Relaxed structures from a DFT study of SiH3(NMe2) adsorbed on a free monolayer of MoS2, with one top S in 16 missing

They can include metastable forms and reference structures, such as a clean host or a free molecule. Learned potentials proposed many of the starting structures, and made any amorphous part.

A slab (C2H9Mo16NS31Si), relaxed in r2SCAN+rVV10 with the first atom held:
60
Lattice="12.6927 0 0 -6.3464 10.9922 0 0 0 24" pbc="T T F"
S 1.587 0.916 5.052
S 6.331 9.176 5.008
S 4.748 0.934 5.105
S 7.914 0.933 5.108
S 11.073 0.913 5.058
S -0.015 3.679 5.082
S 3.168 3.677 5.097
S 6.33 3.675 5.108
S 9.494 3.674 5.097
S -1.602 6.428 5.081
S 1.574 6.429 5.085
S 4.767 6.424 5.062
S 7.892 6.421 5.057
S -3.195 9.198 5.052
S -0.013 9.186 5.097
S 3.166 9.198 5.062
Mo -0.016 1.815 6.609
Mo 3.151 1.837 6.648
Mo -1.607 4.593 6.639
Mo 1.576 4.593 6.641
Mo -0.015 7.349 6.64
Mo -3.217 7.359 6.607
Mo 3.185 7.36 6.617
Mo 6.332 7.399 6.577
Mo -4.82 10.066 6.571
Mo -1.615 10.091 6.648
Mo 4.793 10.064 6.578
Mo 6.33 1.847 6.666
Mo 9.509 1.837 6.651
Mo 4.751 4.606 6.653
Mo 7.911 4.605 6.651
Mo 1.583 10.093 6.653
S 1.527 0.859 8.162
S 4.73 0.924 8.211
S 7.927 0.926 8.216
S 11.138 0.862 8.169
S -0.015 3.655 8.178
S 3.153 3.681 8.204
S 6.331 3.691 8.216
S 9.508 3.682 8.203
S -1.624 6.441 8.178
S 1.589 6.439 8.181
S 4.785 6.504 8.171
S 7.881 6.504 8.168
S -3.275 9.172 8.16
S -0.017 9.171 8.204
S 3.244 9.172 8.172
H 7.748 8.525 10.749
H 6.503 10.631 10.69
H 3.573 1.647 10.898
H -1.544 10.53 10.884
H -2.415 9.011 11.128
N -3.62 10.731 11.124
H 1.826 1.637 11.167
Si -5.099 9.872 11.352
C -2.368 10.059 11.432
C 2.765 1.156 11.45
H 2.935 1.335 12.522
H -2.121 10.097 12.503
H -5.48 9.69 12.786

A slab (C2H9Mo16NS31Si), relaxed in r2SCAN+rVV10 with the first atom held:
60
Lattice="12.6927 0 0 -6.3464 10.9922 0 0 0 24" pbc="T T F"
S 1.587 0.916 5.052
S 11.072 0.917 5.046
S 3.16 9.2 5.047
S 6.33 9.177 5
S 4.745 0.936 5.103
S 7.91 0.935 5.1
S -0.017 3.682 5.075
S 3.166 3.676 5.093
S 6.328 3.678 5.103
S 9.491 3.679 5.09
S -1.607 6.432 5.077
S 1.57 6.431 5.076
S 4.767 6.424 5.053
S 7.892 6.426 5.054
S -3.198 9.201 5.054
S -0.018 9.19 5.092
Mo -0.017 1.818 6.602
Mo 3.15 1.839 6.647
Mo 9.507 1.84 6.641
Mo -1.609 4.596 6.633
Mo 1.574 4.596 6.634
Mo 4.749 4.608 6.647
Mo 7.908 4.609 6.646
Mo -3.218 7.362 6.609
Mo -0.017 7.352 6.634
Mo 3.184 7.362 6.603
Mo 6.329 7.402 6.57
Mo -4.826 10.066 6.57
Mo -1.617 10.095 6.646
Mo 1.583 10.096 6.647
Mo 4.788 10.066 6.563
Mo 6.329 1.85 6.661
S 1.519 0.862 8.163
S 4.732 0.928 8.212
S 7.93 0.93 8.208
S 11.132 0.86 8.152
S -0.019 3.657 8.172
S 3.151 3.685 8.199
S 6.33 3.694 8.211
S 9.506 3.684 8.197
S -1.623 6.441 8.174
S 1.59 6.443 8.172
S 4.78 6.509 8.164
S 7.876 6.506 8.164
S -3.277 9.174 8.164
S -0.018 9.173 8.198
S 3.246 9.175 8.157
H 5.423 10.613 10.689
H 10.604 1.756 10.829
H 1.956 8.678 10.964
H 4.542 9.113 11.013
H 0.773 10.821 11.062
N 3.38 10.86 11.101
H 8.875 1.785 11.196
C 4.639 10.161 11.306
C 9.817 1.283 11.427
Si 1.928 10.037 11.559
H 4.977 10.197 12.353
H 10.054 1.458 12.487
H 1.781 9.887 13.039

A slab (C2H9Mo16NS31Si), relaxed in r2SCAN+rVV10 with the first atom held:
60
Lattice="12.6927 0 0 -6.3464 10.9922 0 0 0 24" pbc="T T F"
S 1.587 0.916 5.052
S 6.331 9.178 5.008
S 4.75 0.936 5.107
S 7.913 0.936 5.108
S 11.074 0.916 5.053
S -0.015 3.681 5.082
S 3.169 3.679 5.097
S 6.332 3.679 5.11
S 9.494 3.678 5.098
S -1.604 6.431 5.085
S 1.574 6.432 5.085
S 4.768 6.426 5.062
S 7.894 6.426 5.062
S -3.194 9.199 5.058
S -0.015 9.188 5.099
S 3.164 9.199 5.059
Mo -0.015 1.817 6.609
Mo 3.152 1.839 6.646
Mo 9.51 1.839 6.648
Mo -1.606 4.595 6.641
Mo 1.576 4.595 6.64
Mo -3.215 7.362 6.616
Mo -0.015 7.351 6.642
Mo 3.185 7.362 6.616
Mo 6.331 7.403 6.579
Mo -4.822 10.068 6.572
Mo 4.792 10.068 6.574
Mo 6.331 1.85 6.668
Mo 4.752 4.609 6.653
Mo 7.911 4.609 6.654
Mo -1.614 10.095 6.651
Mo 1.584 10.095 6.652
S 1.524 0.862 8.161
S 4.731 0.928 8.215
S 7.931 0.928 8.216
S 11.139 0.863 8.163
S -0.014 3.655 8.177
S 3.154 3.682 8.204
S 6.331 3.694 8.218
S 9.509 3.682 8.205
S -1.621 6.44 8.182
S 1.591 6.44 8.181
S 4.784 6.507 8.172
S 7.879 6.507 8.173
S -3.274 9.176 8.168
S -0.015 9.174 8.205
S 3.244 9.176 8.169
H -5.132 10.018 10.736
H 5.114 10.062 10.756
H -1.153 3.018 10.912
H 1.286 2.972 10.884
H 2.132 1.442 11.149
N 0.037 1.308 11.158
H 10.642 1.522 11.192
C 1.263 2.032 11.448
Si 6.352 10.59 11.381
C -1.155 2.078 11.474
H -1.225 2.327 12.543
H 1.364 2.28 12.515
H 6.358 10.162 12.814
